Relaxed structures from a DFT study of these cases:
- Zr in place of one Ni atom 0.2 Å below the Al/Ni-terminated NiAl(110) surface
- Zr in place of one Ni atom 2.1 Å below the Al/Ni-terminated NiAl(110) surface
- Zr in place of one Ni atom 4.2 Å below the Al/Ni-terminated NiAl(110) surface

They can include metastable forms, forms that only their symmetry keeps from distorting, and reference structures, such as a clean host or a free molecule. Many lattices were held, and may come from another functional. Learned potentials proposed many of the starting structures, and made any amorphous part.

A slab (36 Al, 35 Ni and 1 Zr atoms), relaxed in rev-vdW-DF2 with the first 24 atoms held:
72
Lattice="8.6358 0 0 -2.8786 8.1419 0 0 0 23.7" pbc="T T F"
Ni 0 0 5.5
Al 6.237 0.678 5.5
Ni 3.838 1.357 5.5
Al 1.439 2.035 5.5
Ni -0.96 2.714 5.5
Al 5.277 3.392 5.5
Ni 2.879 4.071 5.5
Al 0.48 4.75 5.5
Ni -1.919 5.428 5.5
Al 4.318 6.106 5.5
Ni 1.919 6.785 5.5
Al -0.48 7.463 5.5
Al 4.318 0 7.535
Ni 1.919 0.678 7.535
Al -0.48 1.357 7.535
Ni 5.757 2.035 7.535
Al 3.358 2.714 7.535
Ni 0.959 3.392 7.535
Al -1.439 4.071 7.535
Ni 4.798 4.75 7.535
Al 2.399 5.428 7.535
Ni 0 6.106 7.535
Al -2.399 6.785 7.535
Ni 3.838 7.463 7.535
Al 6.242 0.672 9.557
Ni 3.84 1.353 9.562
Al 1.439 2.035 9.582
Ni -0.961 2.718 9.562
Al 5.272 3.399 9.557
Ni 2.864 4.077 9.561
Al 0.475 4.752 9.583
Ni 6.714 5.432 9.563
Al 4.318 6.106 9.559
Ni 1.921 6.781 9.563
Al -0.475 7.46 9.583
Ni -2.864 8.136 9.561
Ni 1.931 0.665 11.642
Al -0.472 1.354 11.576
Ni 5.757 2.036 11.556
Al 3.35 2.718 11.576
Ni 0.948 3.407 11.642
Al -1.436 4.084 11.605
Ni 4.804 4.763 11.588
Al 2.391 5.432 11.615
Al -2.391 6.782 11.614
Ni 3.831 7.45 11.588
Al 1.436 8.129 11.605
Ni 0 6.106 11.652
Ni 8.621 0.017 13.597
Al 6.227 0.677 13.578
Ni 3.829 1.381 13.58
Ni -0.949 2.691 13.58
Al 5.288 3.395 13.578
Ni 2.895 4.055 13.597
Al 4.319 6.107 13.629
Al 1.44 2.036 13.664
Al 0.478 4.763 13.724
Ni -1.897 5.438 13.683
Ni 1.898 6.776 13.683
Al -0.477 7.451 13.722
Ni 5.758 2.036 15.483
Ni 4.877 4.697 15.541
Ni 3.76 7.516 15.541
Ni 1.898 0.676 15.635
Ni 0.981 3.395 15.635
Al 4.358 0.167 15.744
Al 8.147 1.357 15.75
Al 3.368 2.715 15.75
Al 7.158 3.906 15.744
Al 2.586 5.362 15.748
Al 6.05 6.851 15.748
Zr 0.001 6.108 16.317

A slab (36 Al, 35 Ni and 1 Zr atoms), relaxed in rev-vdW-DF2 with the first 24 atoms held:
72
Lattice="8.6358 0 0 -2.8786 8.1419 0 0 0 23.7" pbc="T T F"
Ni 0 0 5.5
Al 6.237 0.678 5.5
Ni 3.838 1.357 5.5
Al 1.439 2.035 5.5
Ni -0.96 2.714 5.5
Al 5.277 3.392 5.5
Ni 2.879 4.071 5.5
Al 0.48 4.75 5.5
Ni -1.919 5.428 5.5
Al 4.318 6.106 5.5
Ni 1.919 6.785 5.5
Al -0.48 7.463 5.5
Al 4.318 0 7.535
Ni 1.919 0.678 7.535
Al -0.48 1.357 7.535
Ni 5.757 2.035 7.535
Al 3.358 2.714 7.535
Ni 0.959 3.392 7.535
Al -1.439 4.071 7.535
Ni 4.798 4.75 7.535
Al 2.399 5.428 7.535
Ni 0 6.106 7.535
Al -2.399 6.785 7.535
Ni 3.838 7.463 7.535
Al 6.238 0.685 9.545
Al -0.48 7.457 9.545
Ni 0 0 9.565
Ni 3.832 1.36 9.56
Al 1.434 2.042 9.574
Ni -0.95 2.721 9.577
Al 5.277 3.396 9.574
Ni 2.879 4.071 9.566
Al 0.481 4.746 9.575
Ni 6.709 5.421 9.577
Al 4.324 6.101 9.574
Ni 1.926 6.782 9.56
Al 4.319 0 11.613
Ni 1.933 0.641 11.558
Al 8.156 1.353 11.598
Ni 5.762 2.007 11.57
Al 3.363 2.699 11.6
Al -1.439 4.072 11.6
Al 2.396 5.444 11.601
Ni -0.003 6.136 11.57
Al -2.398 6.79 11.598
Ni 3.826 7.502 11.558
Ni 0.977 3.407 11.666
Ni 4.781 4.736 11.666
Ni 3.849 1.379 13.637
Al 1.382 1.888 13.595
Al 5.464 3.345 13.619
Al 0.295 4.799 13.62
Al 4.376 6.255 13.596
Ni 1.91 6.765 13.637
Ni 0.001 0 13.665
Al 6.232 0.671 13.676
Ni -0.898 2.664 13.67
Ni 6.658 5.48 13.67
Al -0.473 7.473 13.676
Zr 2.88 4.071 14.106
Ni 1.93 0.76 15.614
Ni 5.743 2.075 15.617
Ni 0.016 6.07 15.617
Ni 3.83 7.384 15.615
Ni 1.004 3.384 15.666
Ni 4.755 4.76 15.666
Al 4.319 0.001 15.759
Al 8.122 1.315 15.812
Al -1.438 4.072 15.818
Al -2.364 6.829 15.812
Al 3.45 2.531 16.365
Al 2.309 5.614 16.363

A slab (36 Al, 35 Ni and 1 Zr atoms), relaxed in rev-vdW-DF2 with the first 24 atoms held:
72
Lattice="8.6358 0 0 -2.8786 8.1419 0 0 0 23.7" pbc="T T F"
Ni 0 0 5.5
Al 6.237 0.678 5.5
Ni 3.838 1.357 5.5
Al 1.439 2.035 5.5
Ni -0.96 2.714 5.5
Al 5.277 3.392 5.5
Ni 2.879 4.071 5.5
Al 0.48 4.75 5.5
Ni -1.919 5.428 5.5
Al 4.318 6.106 5.5
Ni 1.919 6.785 5.5
Al -0.48 7.463 5.5
Al 4.318 0 7.535
Ni 1.919 0.678 7.535
Al -0.48 1.357 7.535
Ni 5.757 2.035 7.535
Al 3.358 2.714 7.535
Ni 0.959 3.392 7.535
Al -1.439 4.071 7.535
Ni 4.798 4.75 7.535
Al 2.399 5.428 7.535
Ni 0 6.106 7.535
Al -2.399 6.785 7.535
Ni 3.838 7.463 7.535
Ni 3.84 1.322 9.548
Al 5.305 3.317 9.509
Al 4.29 6.182 9.509
Ni -0.003 0.034 9.55
Al 6.237 0.679 9.623
Al 1.448 2.037 9.568
Ni -0.937 2.694 9.552
Ni 2.915 4.084 9.63
Al 0.48 4.749 9.564
Ni 6.68 5.414 9.63
Ni 1.895 6.805 9.55
Al -0.49 7.462 9.568
Ni 1.919 0.678 11.644
Al -0.476 1.358 11.645
Al 3.314 2.549 11.629
Ni 1.034 3.355 11.634
Al -1.25 4.002 11.624
Al 2.21 5.498 11.622
Ni -0.074 6.144 11.633
Al -2.353 6.949 11.632
Al 1.437 8.141 11.645
Ni 5.777 2.045 11.732
Ni 3.82 7.454 11.732
Zr 4.798 4.749 11.793
Ni -0.008 0.025 13.716
Ni 3.848 1.334 13.714
Al 1.445 2.041 13.709
Ni -0.949 2.703 13.699
Ni 2.913 4.093 13.665
Al 0.48 4.749 13.696
Ni 6.683 5.407 13.666
Ni 1.911 6.794 13.698
Al -0.484 7.459 13.709
Al 6.237 0.678 13.806
Al 5.316 3.281 14.006
Al 4.28 6.218 14.007
Ni 1.919 0.678 15.631
Ni 0.958 3.412 15.628
Ni 0.001 6.086 15.627
Ni 5.779 1.946 15.847
Ni 4.798 4.749 15.804
Ni 3.817 7.552 15.847
Al -0.441 1.381 15.904
Al 3.327 2.707 15.886
Al -1.417 4.073 15.901
Al 2.376 5.425 15.9
Al -2.367 6.79 15.886
Al 1.401 8.117 15.902
